Relaxed point defects in CsLu2CuTeSe3 (Cmcm)

Each is one defect in a periodic cell, named by the atoms that it adds and removes. Nearby atoms may have rearranged, and its site needn't be the most stable one. Unless it was free, the lattice is the bulk crystal's, which may come from another functional.

Lu in place of one Se atom (Cs6Cu6Lu13Se17Te6, charge +5), relaxed in r2SCAN+rVV10:
48
Lattice="-6.2305 -7.3143 0 6.2305 -7.3143 0 0 0 14.3161" pbc="T T T"
Te -0.001 -14.562 0.008
Te -2.107 -7.196 0.048
Te 2.1 -7.187 0.062
Lu 0.003 -9.173 0.233
Lu -4.214 -9.327 0.893
Lu 4.217 -9.325 0.891
Se 1.836 -10.907 1.548
Se -0.005 -3.801 1.512
Se -1.826 -10.901 1.558
Cs 0.014 -13.411 3.576
Lu 0.01 -10.412 3.575
Cu 2.77 -10.165 3.572
Cu -2.751 -10.144 3.573
Se -4.252 -8.479 3.573
Se 4.22 -8.45 3.573
Cs -1.995 -5.866 3.572
Cs 1.999 -5.836 3.572
Cu -0.037 -2.518 3.571
Se -1.826 -10.902 5.589
Se 1.837 -10.908 5.598
Se -0.004 -3.8 5.631
Lu -4.213 -9.328 6.255
Lu 4.218 -9.326 6.255
Lu 0.004 -9.174 6.913
Te -0.001 -14.566 7.143
Te -2.106 -7.197 7.097
Te 2.101 -7.188 7.085
Lu -0.004 -5.088 8.14
Lu -4.142 -5.247 8.18
Lu 4.139 -5.247 8.179
Se 2.154 -3.422 8.649
Se -2.153 -3.418 8.65
Se -0.001 -10.872 8.86
Cu -0.003 -12.34 10.731
Cs -2.07 -8.75 10.731
Cs 2.066 -8.75 10.731
Se -4.108 -6.139 10.732
Se 4.107 -6.141 10.733
Se -0.002 -5.993 10.729
Cu -2.101 -4.736 10.73
Cu 2.097 -4.74 10.73
Cs 0.001 -1.526 10.732
Se -0.001 -10.87 12.601
Se -2.154 -3.418 12.811
Se 2.153 -3.421 12.812
Lu -4.143 -5.246 13.285
Lu 4.139 -5.245 13.286
Lu -0.005 -5.089 13.318

Lu in place of one Se atom (Cs6Cu6Lu13Se17Te6, charge -1, atomic moments summing to 1.1 μB), loosely relaxed in r2SCAN+rVV10:
48
Lattice="-6.2305 -7.3143 0 6.2305 -7.3143 0 0 0 14.3161" pbc="T T T"
Te -0.006 -0.138 0.027
Te -2.063 -7.415 0.113
Te 2.055 -7.415 0.114
Lu 0.004 -9.783 0.989
Lu -4.181 -9.554 1.028
Lu 4.183 -9.558 1.031
Se -2.165 -11.333 1.561
Se 2.161 -11.338 1.56
Se 0.001 -4.16 1.662
Lu -0.009 -7.159 2.423
Cu -1.791 -9.248 3.179
Cu 1.796 -9.23 3.17
Cs -0.003 -13.125 3.648
Se -4.201 -8.606 3.601
Se 4.209 -8.611 3.603
Cu 0.007 -2.611 3.573
Cs -2.379 -5.695 3.9
Cs 2.375 -5.7 3.894
Lu 0.001 -8.949 5.445
Se -1.949 -10.955 5.668
Se 1.946 -10.951 5.674
Se 0.001 -3.84 5.694
Lu -4.11 -9.403 6.255
Lu 4.12 -9.404 6.257
Te -6.23 -7.313 7.174
Te -2.088 -7.29 7.231
Te 2.088 -7.289 7.231
Lu -0.002 -5.232 8.13
Lu -4.21 -5.147 8.112
Lu 4.203 -5.145 8.113
Se 0.001 -10.78 8.729
Se -2.07 -3.474 8.729
Se 2.072 -3.471 8.729
Cu 0.002 -12.19 10.675
Se -4.128 -6.153 10.743
Se 4.125 -6.151 10.742
Cs -2.055 -8.875 10.789
Cs 2.055 -8.877 10.79
Se 0 -6.148 10.752
Cu -2.07 -4.852 10.76
Cu 2.068 -4.851 10.759
Cs -0.003 -1.526 10.756
Se -0.003 -10.939 12.786
Se -2.053 -3.536 12.838
Se 2.048 -3.53 12.835
Lu -4.144 -5.317 13.385
Lu -0.002 -5.297 13.356
Lu 4.128 -5.311 13.386

Lu in place of one Se atom (Cs6Cu6Lu13Se17Te6, charge -3), loosely relaxed in r2SCAN+rVV10:
48
Lattice="-6.2305 -7.3143 0 6.2305 -7.3143 0 0 0 14.3161" pbc="T T T"
Lu -4.126 -9.449 0.887
Lu 4.132 -9.449 0.885
Se -1.95 -11.03 1.451
Se 1.946 -11.03 1.454
Se 0 -3.906 1.453
Lu 0.002 -9.024 1.678
Cs -2.375 -5.7 3.268
Cs 2.375 -5.697 3.281
Cs -0.006 -13.152 3.497
Se -4.191 -8.624 3.516
Se 4.194 -8.629 3.515
Cu 0.004 -2.6 3.556
Cu -1.788 -9.126 4.071
Cu 1.79 -9.109 4.089
Lu -0.005 -7.133 4.785
Se 0 -4.162 5.447
Se -2.13 -11.342 5.568
Se 2.127 -11.349 5.57
Lu -4.182 -9.538 6.14
Lu 4.178 -9.538 6.14
Lu 0.001 -9.745 6.221
Te -2.076 -7.42 7.044
Te 2.071 -7.422 7.047
Te -0.002 -0.137 7.098
Lu -4.143 -5.37 8.022
Lu 4.132 -5.368 8.015
Lu 0.005 -5.336 7.999
Se -2.06 -3.543 8.625
Se 2.056 -3.534 8.628
Se 0 -10.936 8.695
Cs -2.061 -8.902 10.65
Cs 2.065 -8.901 10.654
Se -4.137 -6.184 10.706
Se 0.002 -6.181 10.68
Se 4.139 -6.176 10.703
Cu -2.07 -4.898 10.689
Cu 2.07 -4.896 10.692
Cs -0.01 -1.574 10.66
Cu 0.009 -12.225 10.79
Se 0.001 -10.801 12.72
Se -2.074 -3.493 12.71
Se 2.069 -3.488 12.709
Lu -0.004 -5.271 13.316
Lu -4.209 -5.201 13.343
Lu 4.2 -5.203 13.338
Te -2.076 -7.327 14.251
Te 2.068 -7.323 14.254
Te 0.004 -0.047 14.27

Lu in place of one Se atom (Cs6Cu6Lu13Se17Te6, charge +2, atomic moments summing to 0.6 μB), loosely relaxed in r2SCAN+rVV10:
48
Lattice="-6.2305 -7.3143 0 6.2305 -7.3143 0 0 0 14.3161" pbc="T T T"
Te -2.07 -7.37 0.089
Te 2.07 -7.363 0.141
Lu 0.006 -9.75 0.691
Lu -4.16 -9.552 1.012
Lu 4.18 -9.549 1.022
Se -2.052 -11.237 1.579
Se 2.052 -11.237 1.569
Se 0.002 -4.14 1.64
Lu -0.028 -7.103 2.238
Cu 1.184 -9.591 3.526
Cu -1.286 -9.544 3.482
Cs 0.006 -13.26 3.595
Se -3.991 -8.657 3.567
Se 4.07 -8.68 3.574
Cu 0.047 -2.514 3.554
Cs -2.375 -5.651 3.88
Cs 2.38 -5.701 3.876
Se -1.978 -10.996 5.622
Se 1.96 -10.971 5.612
Se 0.01 -3.813 5.642
Lu -4.138 -9.37 6.253
Lu 4.157 -9.37 6.252
Lu -0.011 -9.298 6.406
Te 0.001 -14.591 7.137
Te -2.097 -7.251 7.204
Te 2.09 -7.264 7.206
Lu -4.191 -5.158 8.097
Lu 0 -5.168 8.115
Lu 4.172 -5.171 8.099
Se -0.007 -10.745 8.738
Se -2.096 -3.446 8.69
Se 2.098 -3.446 8.695
Cu -0.007 -12.261 10.643
Se -4.121 -6.119 10.711
Se -0.003 -6.105 10.725
Se 4.115 -6.127 10.719
Cu -2.067 -4.802 10.74
Cu 2.062 -4.807 10.74
Cs -0.001 -1.516 10.718
Cs -2.08 -8.82 10.769
Cs 2.073 -8.823 10.775
Se -0.004 -10.928 12.642
Se -2.095 -3.504 12.829
Se 2.098 -3.506 12.827
Lu -4.167 -5.294 13.35
Lu -0.002 -5.192 13.263
Lu 4.16 -5.293 13.352
Te 0.001 -0.137 14.307

Lu in place of one Se atom (Cs6Cu6Lu13Se17Te6, charge +4, atomic moments summing to 0.4 μB), loosely relaxed in r2SCAN+rVV10:
48
Lattice="-6.2305 -7.3143 0 6.2305 -7.3143 0 0 0 14.3161" pbc="T T T"
Te -2.124 -7.187 0.005
Te 2.124 -7.182 0.014
Lu 0.008 -9.138 0.372
Lu -4.199 -9.344 0.9
Lu 4.209 -9.341 0.897
Se 1.868 -10.964 1.547
Se -0.003 -3.818 1.512
Se -1.861 -10.959 1.556
Cs 0.003 -13.376 3.575
Lu 0.005 -10.326 3.574
Cu 2.815 -10.25 3.573
Cu -2.807 -10.237 3.573
Se -4.247 -8.504 3.574
Se 4.221 -8.486 3.573
Cs -1.952 -5.968 3.571
Cs 1.943 -5.953 3.573
Cu -0.027 -2.539 3.572
Se -1.862 -10.961 5.591
Se 1.869 -10.966 5.6
Se -0.003 -3.818 5.632
Lu -4.197 -9.346 6.246
Lu 4.207 -9.342 6.25
Lu 0.008 -9.14 6.773
Te -2.124 -7.186 7.141
Te 2.123 -7.181 7.131
Te 0.001 -14.571 7.157
Lu -0.003 -5.091 8.141
Lu -4.16 -5.206 8.168
Lu 4.154 -5.206 8.167
Se -2.139 -3.41 8.659
Se 2.139 -3.411 8.658
Se -0.001 -10.797 8.814
Cu -0.003 -12.229 10.731
Cs -2.089 -8.735 10.73
Cs 2.086 -8.732 10.731
Se -4.135 -6.094 10.732
Se 4.132 -6.095 10.733
Se -0.002 -5.993 10.729
Cu -2.101 -4.735 10.731
Cu 2.096 -4.738 10.731
Cs 0 -1.499 10.731
Se -0.001 -10.797 12.648
Se -2.138 -3.409 12.802
Se 2.138 -3.411 12.803
Lu -4.16 -5.204 13.298
Lu 4.154 -5.204 13.298
Lu -0.004 -5.093 13.318
Te 0.001 -14.572 14.308

Lu in place of one Se atom (Cs6Cu6Lu13Se17Te6, charge -2, atomic moments summing to 0.6 μB), loosely relaxed in r2SCAN+rVV10:
48
Lattice="-6.2305 -7.3143 0 6.2305 -7.3143 0 0 0 14.3161" pbc="T T T"
Lu -4.115 -9.442 0.891
Lu 4.127 -9.443 0.888
Se -1.939 -10.985 1.439
Se 1.939 -10.98 1.434
Se 0.001 -3.875 1.433
Lu 0.002 -8.959 1.8
Cs -2.379 -5.697 3.245
Cs 2.376 -5.699 3.246
Cs -0.002 -13.134 3.506
Se -4.207 -8.631 3.528
Se 4.211 -8.634 3.526
Cu 0.005 -2.631 3.557
Cu -1.823 -9.147 4.084
Cu 1.829 -9.129 4.096
Lu -0.005 -7.123 4.748
Se -0.001 -4.19 5.455
Se -2.16 -11.346 5.573
Se 2.156 -11.35 5.574
Lu 4.209 -9.549 6.148
Lu 0.003 -9.768 6.188
Lu -4.214 -9.55 6.15
Te -2.07 -7.431 7.029
Te 2.063 -7.434 7.034
Te -0.003 -0.132 7.1
Lu -4.157 -5.364 8.028
Lu 4.146 -5.363 8.024
Lu -0.002 -5.338 8.049
Se -2.062 -3.561 8.623
Se 2.059 -3.558 8.623
Se -0.002 -10.946 8.683
Cs -2.06 -8.912 10.645
Cs 2.06 -8.913 10.647
Se -4.131 -6.192 10.702
Se 0 -6.184 10.691
Se 4.128 -6.189 10.702
Cu -2.074 -4.892 10.69
Cu 2.07 -4.89 10.692
Cs -0.005 -1.568 10.658
Cu 0.003 -12.228 10.768
Se 0 -10.818 12.706
Se -2.067 -3.506 12.722
Se 2.067 -3.503 12.72
Lu -0.003 -5.272 13.308
Lu -4.213 -5.182 13.326
Lu 4.204 -5.181 13.323
Te -2.09 -7.318 14.252
Te 2.09 -7.315 14.257
Te 0.001 -0.037 14.267

Lu in place of one Te atom (Cs6Cu6Lu13Se18Te5, charge +1, atomic moments summing to 1.1 μB), loosely relaxed in r2SCAN+rVV10:
48
Lattice="-6.2305 -7.3143 0 6.2305 -7.3143 0 0 0 14.3161" pbc="T T T"
Lu -0.033 -9.464 0.919
Lu -5.406 -6.877 0.949
Lu 4.206 -9.504 0.95
Lu 2.102 -2.577 0.964
Se 1.994 -11.33 1.495
Se -1.925 -11.396 1.578
Se -0.092 -4.101 1.555
Se -4.235 -8.525 3.412
Cu 2.067 -9.852 3.464
Cu -2.15 -9.836 3.473
Se -0.033 -8.587 3.517
Se 4.15 -8.558 3.519
Cu -0.029 -2.556 3.479
Cs -2.099 -5.878 3.646
Cs 2.055 -5.896 3.603
Cs -0.107 -13.077 3.992
Se -2.151 -11.072 5.606
Se 2.087 -11.094 5.589
Se 0.002 -3.823 5.588
Lu -4.2 -9.364 6.193
Lu -0.015 -9.368 6.181
Lu 4.173 -9.391 6.188
Te -2.103 -7.296 7.125
Te 2.066 -7.303 7.11
Te 0.001 -0.012 7.235
Lu -4.153 -5.154 8.038
Lu -0.015 -5.2 8.07
Lu 4.121 -5.2 8.087
Se -0.026 -10.757 8.63
Se -2.053 -3.421 8.645
Se 2.05 -3.456 8.655
Se -4.139 -6.004 10.646
Cu -0.024 -12.081 10.689
Cs -2.148 -8.785 10.693
Cs 2.074 -8.796 10.672
Se -0.023 -6.112 10.692
Se 4.172 -6.116 10.686
Cu 2.082 -4.866 10.673
Cu -2.026 -4.744 10.693
Cs 0.097 -1.455 10.792
Se -0.086 -10.724 12.725
Se -1.917 -3.358 12.723
Se 2.064 -3.621 12.764
Lu -4.068 -4.917 13.104
Lu -0.044 -5.319 13.336
Lu 4.187 -5.301 13.311
Te -2.435 -7.396 14.3
Te 2.066 -7.407 14.289

Lu in place of one Te atom (Cs6Cu6Lu13Se18Te5, charge +3, atomic moments summing to 0.8 μB), relaxed in r2SCAN+rVV10:
48
Lattice="-6.2305 -7.3143 0 6.2305 -7.3143 0 0 0 14.3161" pbc="T T T"
Lu 0.038 -9.485 0.922
Lu -4.038 -9.65 0.979
Lu -2.184 -2.662 0.983
Lu 5.02 -6.818 1.391
Se -1.961 -11.412 1.529
Se 0.087 -4.032 1.51
Se 1.887 -11.481 1.554
Cu 2.071 -9.9 3.444
Se 4.184 -8.523 3.395
Cu 0.037 -2.484 3.424
Cu -2.049 -9.867 3.481
Se -4.122 -8.556 3.462
Se 0.03 -8.593 3.485
Cs -2.021 -5.876 3.626
Cs 1.994 -5.826 3.742
Cs 0.185 -13.08 4.106
Se -2.066 -11.067 5.59
Se 2.186 -11.007 5.619
Se -0.012 -3.73 5.578
Lu -4.14 -9.358 6.219
Lu 0.037 -9.325 6.213
Lu 4.222 -9.325 6.324
Te -2.055 -7.263 7.102
Te 2.112 -7.263 7.147
Te -6.193 -7.303 7.289
Lu 0.021 -5.174 8.05
Lu 4.156 -5.123 8.032
Lu -4.112 -5.159 8.066
Se 0.044 -10.739 8.631
Se -2.034 -3.442 8.696
Se 2.069 -3.407 8.653
Cs -2.05 -8.779 10.649
Se 4.156 -6.03 10.625
Cu 0.024 -12.079 10.672
Cs 2.13 -8.78 10.676
Se -4.158 -6.107 10.675
Se 0.033 -6.096 10.684
Cu -2.068 -4.86 10.69
Cu 2.063 -4.754 10.681
Cs -0.055 -1.451 10.768
Se 0.093 -10.736 12.722
Se -2.048 -3.549 12.742
Se 1.961 -3.382 12.731
Lu 4.102 -4.95 13.04
Lu -4.107 -5.233 13.221
Lu 0.017 -5.307 13.282
Te -2.11 -7.416 14.29
Te 2.454 -7.391 14.299

Lu in place of one Te atom (Cs6Cu6Lu13Se18Te5, charge +5), loosely relaxed in r2SCAN+rVV10:
48
Lattice="-6.2305 -7.3143 0 6.2305 -7.3143 0 0 0 14.3161" pbc="T T T"
Lu 0.034 -9.555 0.931
Lu -3.957 -9.679 0.978
Lu -2.26 -2.785 1.044
Se -1.954 -11.46 1.542
Se 0.102 -3.975 1.472
Se 1.847 -11.604 1.56
Lu 4.945 -6.787 1.633
Cu 2.017 -9.96 3.444
Se 4.137 -8.569 3.409
Se -4.147 -8.528 3.394
Cu 0.035 -2.468 3.423
Cu -2.059 -9.81 3.49
Se 0.035 -8.616 3.451
Cs -1.992 -5.861 3.638
Cs 1.928 -5.811 3.767
Cs 0.197 -13.08 4.202
Se -2.095 -11.022 5.562
Se 2.205 -10.976 5.629
Se -0.033 -3.672 5.572
Lu -4.156 -9.328 6.256
Lu 0.036 -9.319 6.256
Lu 4.21 -9.308 6.423
Te -2.064 -7.25 7.097
Te 2.108 -7.239 7.136
Te -6.206 -7.306 7.332
Lu 0.02 -5.162 8.006
Lu 4.15 -5.109 8.004
Lu -4.115 -5.164 8.055
Se 0.038 -10.757 8.631
Se 2.064 -3.397 8.644
Se -2.042 -3.453 8.719
Cs -2.015 -8.79 10.627
Cs 2.08 -8.784 10.648
Se 4.134 -6.036 10.598
Cu 0.017 -12.109 10.658
Se -4.141 -6.119 10.661
Se 0.031 -6.07 10.669
Cu -2.067 -4.853 10.706
Cu 2.057 -4.742 10.665
Cs -0.054 -1.438 10.732
Se 0.105 -10.822 12.746
Se -2.047 -3.471 12.732
Se 1.969 -3.335 12.71
Lu 4.057 -4.92 12.95
Lu -4.004 -5.235 13.151
Lu -0.021 -5.237 13.215
Te 2.744 -7.428 14.238
Te -2.043 -7.431 14.287

Lu in place of one Te atom (Cs6Cu6Lu13Se18Te5, charge -1), loosely relaxed in r2SCAN+rVV10:
48
Lattice="-6.2305 -7.3143 0 6.2305 -7.3143 0 0 0 14.3161" pbc="T T T"
Te 2.091 -7.328 0.002
Lu -0.018 -9.326 0.894
Lu 4.274 -9.415 0.972
Lu 2.058 -2.455 1.08
Se -1.924 -11.303 1.541
Se 2.028 -11.125 1.484
Se -0.081 -4.13 1.644
Cu -2.08 -9.853 3.52
Cu 2.073 -9.801 3.536
Se -4.191 -8.63 3.577
Se 4.185 -8.573 3.599
Se -0.023 -8.53 3.574
Cs -2.197 -5.874 3.601
Cs 2.125 -5.871 3.602
Cu -0.021 -2.608 3.55
Cs 0.03 -13.158 3.672
Se -2.069 -11.166 5.623
Se 2.055 -11.148 5.628
Se -0.013 -3.909 5.641
Lu -4.162 -9.457 6.221
Lu -0.011 -9.373 6.203
Lu 4.16 -9.442 6.213
Te 0 -0.001 7.137
Te -2.12 -7.32 7.169
Te 2.095 -7.322 7.16
Lu -0.012 -5.261 8.119
Lu -4.185 -5.196 8.097
Lu 4.149 -5.206 8.1
Se -0.016 -10.742 8.679
Se -2.08 -3.48 8.691
Se 2.064 -3.485 8.691
Cs 0.028 -1.464 10.596
Cs -2.168 -8.776 10.738
Cs 2.106 -8.78 10.727
Se -0.021 -6.111 10.745
Se 4.164 -6.067 10.714
Cu -0.021 -12.069 10.773
Se -4.173 -6.007 10.764
Cu -2.054 -4.774 10.796
Cu 2.062 -4.826 10.782
Se -0.068 -10.6 12.717
Se -1.851 -3.272 12.75
Se 1.973 -3.457 12.804
Lu -4.015 -4.806 13.238
Lu 4.129 -5.175 13.339
Lu -0.041 -5.324 13.443
Lu -5.697 -7.24 14.24
Te -2.478 -7.279 14.306

Lu in place of one Te atom (Cs6Cu6Lu13Se18Te5, charge +2, atomic moments summing to 0.6 μB), loosely relaxed in r2SCAN+rVV10:
48
Lattice="-6.2305 -7.3143 0 6.2305 -7.3143 0 0 0 14.3161" pbc="T T T"
Lu -4.12 -9.552 0.934
Lu 0.044 -9.468 0.911
Lu -2.15 -2.594 0.932
Lu 5.272 -6.843 1.248
Se -1.977 -11.362 1.503
Se 0.077 -4.023 1.513
Se 1.914 -11.421 1.564
Se 4.222 -8.488 3.381
Cu 0.033 -2.494 3.441
Cu -2.056 -9.866 3.471
Cu 2.116 -9.851 3.454
Se -4.132 -8.554 3.479
Se 0.032 -8.581 3.494
Cs -2.033 -5.873 3.602
Cs 2.035 -5.829 3.678
Cs 0.166 -13.059 4.069
Se -2.069 -11.065 5.598
Se 2.178 -11.011 5.624
Se -0.007 -3.761 5.579
Lu -4.154 -9.364 6.204
Lu 0.035 -9.317 6.198
Lu 4.229 -9.326 6.269
Te -2.065 -7.267 7.115
Te 2.115 -7.262 7.14
Te -6.2 -7.303 7.285
Lu -4.119 -5.153 8.099
Lu 0.011 -5.186 8.073
Lu 4.152 -5.112 8.052
Se 0.041 -10.724 8.644
Se -2.033 -3.436 8.691
Se 2.054 -3.402 8.664
Se 4.153 -6.032 10.63
Cu 0.021 -12.08 10.678
Cs -2.068 -8.792 10.683
Cs 2.147 -8.794 10.717
Se -4.177 -6.125 10.692
Se 0.03 -6.121 10.691
Cu -2.079 -4.883 10.671
Cu 2.057 -4.766 10.682
Cs -0.09 -1.463 10.839
Se 0.091 -10.744 12.726
Se 1.949 -3.41 12.73
Se -2.089 -3.642 12.756
Lu 4.107 -4.968 13.069
Lu -4.195 -5.328 13.3
Lu 0.027 -5.344 13.317
Te -2.091 -7.42 14.293
Te 2.422 -7.371 14.307

Lu in place of one Te atom (Cs6Cu6Lu13Se18Te5, charge +4, atomic moments summing to 0.3 μB), loosely relaxed in r2SCAN+rVV10:
48
Lattice="-6.2305 -7.3143 0 6.2305 -7.3143 0 0 0 14.3161" pbc="T T T"
Lu 0.031 -9.505 0.933
Lu -4.056 -9.579 0.979
Lu -2.182 -2.702 0.988
Se 1.913 -11.491 1.55
Se -1.985 -11.403 1.51
Lu 4.89 -6.764 1.517
Se 0.102 -4.024 1.491
Se 4.181 -8.54 3.388
Cu 0.048 -2.484 3.408
Cu -2.046 -9.854 3.491
Cu 2.058 -9.919 3.453
Se -4.114 -8.562 3.469
Se 0.038 -8.61 3.478
Cs -2.003 -5.874 3.636
Cs 1.962 -5.819 3.767
Cs 0.221 -13.096 4.099
Se -2.061 -11.069 5.579
Se 2.203 -10.997 5.629
Se -0.02 -3.701 5.574
Lu -4.132 -9.356 6.241
Lu 0.043 -9.329 6.242
Lu 4.222 -9.329 6.385
Te -2.057 -7.267 7.101
Te 2.118 -7.263 7.153
Te -6.192 -7.307 7.305
Lu 0.021 -5.176 8.02
Lu 4.157 -5.124 8.013
Lu -4.108 -5.168 8.064
Se 0.043 -10.758 8.636
Se 2.07 -3.414 8.646
Se -2.034 -3.454 8.714
Cs -2.032 -8.792 10.638
Se 4.14 -6.038 10.614
Cu 0.019 -12.1 10.672
Cs 2.099 -8.792 10.665
Se -4.149 -6.115 10.675
Se 0.032 -6.089 10.674
Cu -2.067 -4.864 10.702
Cu 2.055 -4.748 10.675
Cs -0.05 -1.442 10.737
Se 0.096 -10.793 12.746
Se -2.055 -3.518 12.736
Se 1.96 -3.346 12.72
Lu 4.054 -4.918 12.976
Lu -4.065 -5.26 13.202
Lu 0.004 -5.274 13.245
Te -2.062 -7.415 14.277
Te 2.52 -7.389 14.276

Lu in place of one Cs atom (Cs5Cu6Lu13Se18Te6, charge +2), loosely relaxed in r2SCAN+rVV10:
48
Lattice="-6.2305 -7.3143 0 6.2305 -7.3143 0 0 0 14.3161" pbc="T T T"
Te 0 -14.452 0.442
Lu -4.1 -9.425 0.896
Lu 4.113 -9.426 0.895
Lu 0.004 -9.431 0.959
Se 0.001 -3.776 1.521
Se -2.069 -11.196 1.597
Se 2.07 -11.188 1.599
Lu 0.007 -13.982 3.603
Cu -1.96 -9.837 3.578
Cu 1.976 -9.822 3.579
Se 0.002 -8.481 3.576
Se -4.172 -8.43 3.581
Se 4.183 -8.43 3.581
Cs -1.995 -5.787 3.565
Cs 1.997 -5.789 3.565
Cu 0.005 -2.448 3.575
Se -2.055 -11.227 5.541
Se 2.054 -11.22 5.54
Se 0.003 -3.791 5.621
Lu -4.088 -9.451 6.25
Lu 0.004 -9.439 6.187
Lu 4.102 -9.457 6.251
Te -0.002 -14.488 6.743
Te -2.079 -7.319 7.159
Te 2.088 -7.324 7.162
Lu -4.134 -5.19 8.108
Lu 0 -5.235 8.094
Lu 4.131 -5.187 8.108
Se 0.003 -10.8 8.656
Se -2.068 -3.456 8.681
Se 2.073 -3.455 8.68
Cu 0.001 -12.111 10.733
Cs -2.042 -8.805 10.728
Cs 2.046 -8.803 10.728
Se -4.159 -6.087 10.736
Se 4.161 -6.085 10.736
Se 0.002 -6.047 10.73
Cu -2.099 -4.794 10.734
Cu 2.101 -4.79 10.733
Cs 0.002 -1.461 10.72
Se 0.003 -10.787 12.803
Se -2.07 -3.437 12.778
Se 2.073 -3.435 12.776
Lu -4.134 -5.172 13.36
Lu 0 -5.209 13.358
Lu 4.129 -5.17 13.359
Te -2.076 -7.304 14.297
Te 2.081 -7.31 14.295

Lu in place of one Cs atom (Cs5Cu6Lu13Se18Te6, charge +1, atomic moments summing to 0.5 μB), loosely relaxed in r2SCAN+rVV10:
48
Lattice="-6.2305 -7.3143 0 6.2305 -7.3143 0 0 0 14.3161" pbc="T T T"
Te 0.003 -14.471 0.425
Lu -4.095 -9.44 0.924
Lu 4.106 -9.443 0.923
Lu 0.009 -9.411 0.956
Se 0.002 -3.791 1.537
Se -2.032 -11.211 1.609
Se 2.035 -11.208 1.614
Lu 0.001 -13.901 3.622
Cu -1.961 -9.824 3.578
Cu 1.97 -9.811 3.579
Se 0 -8.465 3.577
Se -4.172 -8.427 3.577
Se 4.176 -8.427 3.578
Cs -2.007 -5.767 3.569
Cs 2.012 -5.768 3.568
Cu 0.001 -2.422 3.577
Se -2.017 -11.242 5.523
Se 2.017 -11.24 5.52
Se 0.004 -3.807 5.606
Lu -4.087 -9.455 6.217
Lu 4.099 -9.463 6.219
Lu 0.005 -9.417 6.201
Te 0.008 -14.508 6.778
Te -2.103 -7.326 7.159
Te 2.109 -7.33 7.161
Lu -0.001 -5.259 8.067
Lu -4.147 -5.199 8.083
Lu 4.148 -5.198 8.083
Se 0.004 -10.779 8.67
Se -2.072 -3.456 8.67
Se 2.077 -3.455 8.669
Cu 0.001 -12.103 10.734
Cs -2.044 -8.793 10.727
Cs 2.049 -8.794 10.726
Se -4.165 -6.083 10.734
Se 4.167 -6.082 10.734
Se 0.002 -6.035 10.731
Cu -2.106 -4.788 10.731
Cu 2.109 -4.785 10.731
Cs 0 -1.476 10.719
Se 0.003 -10.769 12.794
Se -2.074 -3.441 12.786
Se 2.08 -3.441 12.785
Lu -4.15 -5.185 13.376
Lu 0 -5.231 13.382
Lu 4.148 -5.186 13.375
Te -2.098 -7.316 14.296
Te 2.103 -7.316 14.295

Lu in place of one Cu atom (Cs6Cu5Lu13Se18Te6, charge +2), loosely relaxed in r2SCAN+rVV10:
48
Lattice="-6.2305 -7.3143 0 6.2305 -7.3143 0 0 0 14.3161" pbc="T T T"
Te -2.04 -7.277 0.007
Te 2.034 -7.278 0.004
Te -0.002 -0.027 0.054
Lu -4.005 -9.379 0.775
Lu 4.01 -9.375 0.776
Lu 0 -9.442 0.959
Se -0.004 -3.795 1.424
Se -2.079 -11.185 1.517
Se 2.075 -11.18 1.515
Cs 0.004 -13.08 3.579
Cu -1.947 -9.898 3.58
Cu 1.955 -9.894 3.578
Se -3.946 -8.506 3.58
Se 0 -8.519 3.579
Se 3.942 -8.491 3.58
Cs -2.035 -5.769 3.58
Cs 2.025 -5.758 3.577
Lu -0.005 -2.385 3.581
Se -2.079 -11.184 5.646
Se 2.076 -11.179 5.644
Se -0.005 -3.788 5.743
Lu 0.002 -9.438 6.201
Lu -4.003 -9.375 6.385
Lu 4.01 -9.372 6.386
Te 0.001 -0.027 7.106
Te -2.044 -7.279 7.151
Te 2.038 -7.28 7.157
Lu -4.187 -5.223 8.132
Lu 4.179 -5.223 8.132
Lu -0.009 -5.245 8.184
Se -0.001 -10.782 8.692
Se -2.089 -3.493 8.719
Se 2.083 -3.495 8.716
Cu -0.005 -12.126 10.738
Cs -2.08 -8.828 10.738
Cs 2.072 -8.828 10.738
Se -4.172 -6.122 10.738
Se -0.005 -6.13 10.738
Se 4.161 -6.121 10.738
Cu -2.097 -4.86 10.738
Cu 2.085 -4.858 10.737
Cs -0.005 -1.524 10.738
Se -0.001 -10.781 12.782
Se -2.09 -3.493 12.757
Se 2.082 -3.494 12.757
Lu -4.189 -5.222 13.343
Lu -0.009 -5.241 13.291
Lu 4.179 -5.22 13.344

Cu in place of one Se atom (Cs6Cu7Lu12Se17Te6, charge +1), loosely relaxed in r2SCAN+rVV10:
48
Lattice="-6.2305 -7.3143 0 6.2305 -7.3143 0 0 0 14.3161" pbc="T T T"
Te -2.062 -7.3 0.013
Te 2.05 -7.3 0.016
Lu 0.004 -9.428 0.757
Lu -4.154 -9.39 0.941
Lu 4.167 -9.39 0.937
Se -2.065 -11.121 1.526
Se 2.062 -11.128 1.521
Se 0.001 -3.818 1.524
Cs -0.007 -13.08 3.575
Cu -2.235 -9.853 3.569
Cu 2.235 -9.872 3.571
Cu 0.005 -8.907 3.573
Se -4.168 -8.484 3.573
Se 4.165 -8.491 3.573
Cs -1.996 -5.86 3.572
Cs 1.993 -5.866 3.573
Cu 0.002 -2.465 3.573
Se -2.068 -11.124 5.615
Se 2.064 -11.127 5.623
Se 0.002 -3.82 5.623
Lu -4.154 -9.389 6.205
Lu 4.168 -9.39 6.207
Lu 0.003 -9.43 6.386
Te -2.056 -7.296 7.138
Te 2.049 -7.298 7.134
Te 0.006 -14.604 7.157
Lu -4.136 -5.221 8.105
Lu -0.004 -5.178 8.119
Lu 4.123 -5.221 8.105
Se 0 -10.82 8.717
Se -2.084 -3.449 8.675
Se 2.082 -3.446 8.675
Cu -0.004 -12.199 10.731
Cs -2.066 -8.806 10.73
Cs 2.066 -8.802 10.731
Se -4.132 -6.091 10.732
Se -0.002 -6.068 10.732
Se 4.127 -6.089 10.732
Cu -2.07 -4.78 10.731
Cu 2.064 -4.778 10.731
Cs -0.005 -1.495 10.732
Se 0 -10.824 12.748
Se -2.084 -3.448 12.786
Se 2.084 -3.445 12.787
Lu -0.004 -5.179 13.347
Lu -4.131 -5.223 13.357
Lu 4.121 -5.225 13.36
Te 0.009 -14.602 14.305
